Relaxed point defects in HfNi6Ge4 (P-6m2)

Each is one defect in a periodic cell, named by the atoms that it adds and removes. Nearby atoms may have rearranged, and its site needn't be the most stable one. Unless it was free, the lattice is the bulk crystal's, which may come from another functional.

One Hf vacancy (Ge24Hf5Ni36), relaxed in r2SCAN:
65
Lattice="6.7465 0 -7.2342 -3.3733 5.8426 -7.2342 3.3733 5.8426 7.2342" pbc="T T T"
Hf 3.373 5.843 -10.906
Ge 3.381 3.642 -9.067
Ni 1.337 4.656 -9.052
Ni 5.419 4.672 -9.052
Ge 1.463 6.937 -9.067
Ge 5.276 6.95 -9.067
Ni 3.364 8.2 -9.052
Ni 2.052 2.71 -7.234
Ni 4.679 2.754 -7.239
Ge 0.008 3.891 -7.234
Hf 3.373 5.843 -7.235
Ni 0.046 6.256 -7.239
Ni 5.395 8.518 -7.239
Ge 4.924 1.041 -5.538
Ge -1.56 6.901 -5.538
Ge 6.756 9.586 -5.538
Ni 6.736 2.402 -5.4
Ge 3.365 3.623 -5.414
Ni -1.288 4.651 -5.4
Ni 1.343 4.677 -5.434
Ni 5.398 4.667 -5.434
Ge 5.3 6.946 -5.414
Ge 1.455 6.959 -5.414
Ni 3.379 8.184 -5.434
Ni 4.672 10.475 -5.4
Ni 3.373 0.41 -3.617
Ni 2.053 2.685 -3.592
Ni 4.694 2.685 -3.642
Ge 0.022 3.908 -3.617
Ge 6.725 3.908 -3.617
Hf 3.373 5.843 -3.617
Ni -0.022 6.278 -3.642
Ni 6.768 6.278 -3.592
Ni -1.332 8.559 -3.617
Ni 1.299 8.565 -3.592
Ni 5.448 8.565 -3.642
Ni 8.078 8.559 -3.617
Ge 3.373 9.713 -3.617
Ni 0.011 2.402 -1.834
Ge 3.381 3.623 -1.82
Ni 1.348 4.667 -1.8
Ni 5.404 4.677 -1.8
Ni 8.034 4.651 -1.834
Ge 1.447 6.946 -1.82
Ge 5.292 6.959 -1.82
Ni 3.368 8.184 -1.8
Ni 2.075 10.475 -1.834
Ge 1.823 1.041 -1.696
Ge 8.307 6.901 -1.696
Ge -0.01 9.586 -1.696
Ni 4.694 2.71 0
Ni 2.068 2.754 0.005
Ge 0 3.904 0
Ge 6.739 3.891 0
Hf 3.373 5.843 0.001
Ni 0 6.265 0
Ni 6.701 6.256 0.005
Ni 1.351 8.518 0.005
Ge 3.366 3.642 1.833
Ni 1.327 4.672 1.818
Ni 5.41 4.656 1.818
Ge 1.471 6.95 1.833
Ge 5.283 6.937 1.833
Ni 3.383 8.2 1.818
Hf 3.373 5.843 3.672

One Ni vacancy (Ge24Hf6Ni35), relaxed in r2SCAN:
65
Lattice="6.7465 0 -7.2342 -3.3733 5.8426 -7.2342 3.3733 5.8426 7.2342" pbc="T T T"
Hf 3.365 5.846 -10.866
Ge 3.374 3.625 -9.068
Ge 5.278 6.952 -9.069
Ni 3.366 8.206 -9.075
Ni 1.337 4.654 -9.039
Ni 5.409 4.671 -9.033
Ge 1.465 6.931 -9.03
Hf 6.749 0.006 -7.226
Ni 2.088 2.736 -7.207
Ni 4.693 2.709 -7.242
Ge 0.022 3.891 -7.224
Ge 6.672 3.943 -7.163
Hf 3.387 5.823 -7.249
Ni -0.005 6.256 -7.223
Ni 1.331 8.545 -7.226
Ni 5.421 8.52 -7.229
Ge 3.382 9.721 -7.243
Ge 4.818 1.11 -5.424
Ni 6.732 2.356 -5.427
Ge 3.562 3.745 -5.418
Ni 1.387 4.636 -5.415
Ni -1.336 4.657 -5.424
Ge 5.285 6.728 -5.434
Ge -1.464 6.944 -5.42
Ge 1.49 6.93 -5.426
Ni 3.425 8.166 -5.437
Ge 6.739 9.452 -5.429
Ni 4.716 10.502 -5.438
Ge 6.668 3.936 -3.688
Ni 3.366 0.407 -3.607
Ni 2.078 2.73 -3.623
Ni 4.689 2.701 -3.595
Ge 0.019 3.896 -3.608
Hf 3.397 5.841 -3.602
Ni 0.012 6.26 -3.625
Ni 6.747 6.267 -3.609
Ni 5.421 8.508 -3.644
Ni -1.35 8.577 -3.63
Ni 1.326 8.562 -3.628
Ni 8.084 8.558 -3.617
Ge 3.388 9.721 -3.627
Ge 1.901 1.111 -1.807
Ni -0.002 2.376 -1.77
Ge 3.365 3.639 -1.782
Ni 1.323 4.667 -1.776
Ni 5.406 4.665 -1.819
Ni 8.061 4.657 -1.847
Ge 8.227 6.935 -1.809
Ge 1.477 6.952 -1.821
Ge 5.294 6.951 -1.784
Ni 3.384 8.2 -1.813
Ge -0.012 9.483 -1.81
Ni 2.04 10.508 -1.809
Ni 2.017 2.724 0.013
Hf 3.366 5.849 0.015
Ni 6.75 6.248 0
Ni 0.005 6.274 -0.022
Ni 1.331 8.566 -0.01
Ge 3.374 3.639 1.803
Ni 1.326 4.677 1.81
Ni 5.418 4.671 1.807
Ge 1.447 6.958 1.806
Ge 5.304 6.966 1.812
Ni 3.383 8.193 1.821
Hf 3.369 5.837 3.609

One Ge vacancy (Ge23Hf6Ni36), relaxed in r2SCAN:
65
Lattice="6.7465 0 -7.2342 -3.3733 5.8426 -7.2342 3.3733 5.8426 7.2342" pbc="T T T"
Hf 3.414 5.835 -10.867
Ni 1.324 4.66 -9.093
Ge 1.435 6.954 -9.134
Ni 3.359 8.202 -9.056
Ge 3.385 3.691 -8.985
Ni 5.431 4.663 -9.013
Ge 5.25 6.929 -9.007
Ni 0.017 6.244 -7.333
Ni 4.712 2.697 -7.218
Ge 0.014 3.899 -7.245
Ge 6.755 3.897 -7.206
Hf -3.337 5.855 -7.214
Ni 6.708 6.272 -7.166
Ni 5.424 8.553 -7.229
Ge 3.36 9.639 -7.177
Hf 3.155 6.036 -7.121
Ni 1.326 7.184 -5.464
Ge 4.86 1.099 -5.438
Ni 6.819 2.315 -5.433
Ge 3.349 3.708 -5.445
Ni -1.33 4.663 -5.438
Ni 5.415 4.715 -5.42
Ni 1.304 4.792 -5.439
Ge -1.301 6.945 -5.438
Ge 5.085 7.05 -5.405
Ge 6.744 9.457 -5.409
Ni 4.717 10.498 -5.436
Hf 3.092 6.069 -3.758
Ni 3.359 0.376 -3.666
Ni 2.031 2.701 -3.67
Ni 4.707 2.724 -3.68
Ge 3.378 9.622 -3.702
Ge -0.008 3.904 -3.623
Ge 6.771 3.902 -3.646
Ni 0.019 6.252 -3.552
Ni 6.75 6.27 -3.637
Ni -1.316 8.54 -3.59
Ni 5.449 8.561 -3.579
Ni 8.073 8.551 -3.594
Ni 1.319 8.595 -3.498
Ge 1.905 1.098 -1.851
Ge 3.355 3.722 -1.937
Ni 0 2.357 -1.809
Ni 1.308 4.682 -1.805
Ni 5.441 4.661 -1.841
Ni 8.06 4.653 -1.776
Ge 5.261 6.92 -1.832
Ge 8.213 6.93 -1.807
Ni 3.371 8.187 -1.813
Ge -0.006 9.516 -1.776
Ni 2.068 10.5 -1.839
Ge 1.419 6.969 -1.718
Ni 4.664 2.794 -0.182
Ni 2.059 2.712 -0.057
Hf 3.385 5.782 -0.007
Ni 6.745 6.225 -0.009
Ni 5.423 8.544 -0.006
Ni 1.326 8.574 0.033
Ge 3.457 3.498 1.794
Ni 1.413 4.632 1.805
Ni 5.434 4.626 1.801
Ge 1.462 6.93 1.815
Ge 5.274 6.919 1.778
Ni 3.375 8.203 1.807
Hf 3.384 5.803 3.591
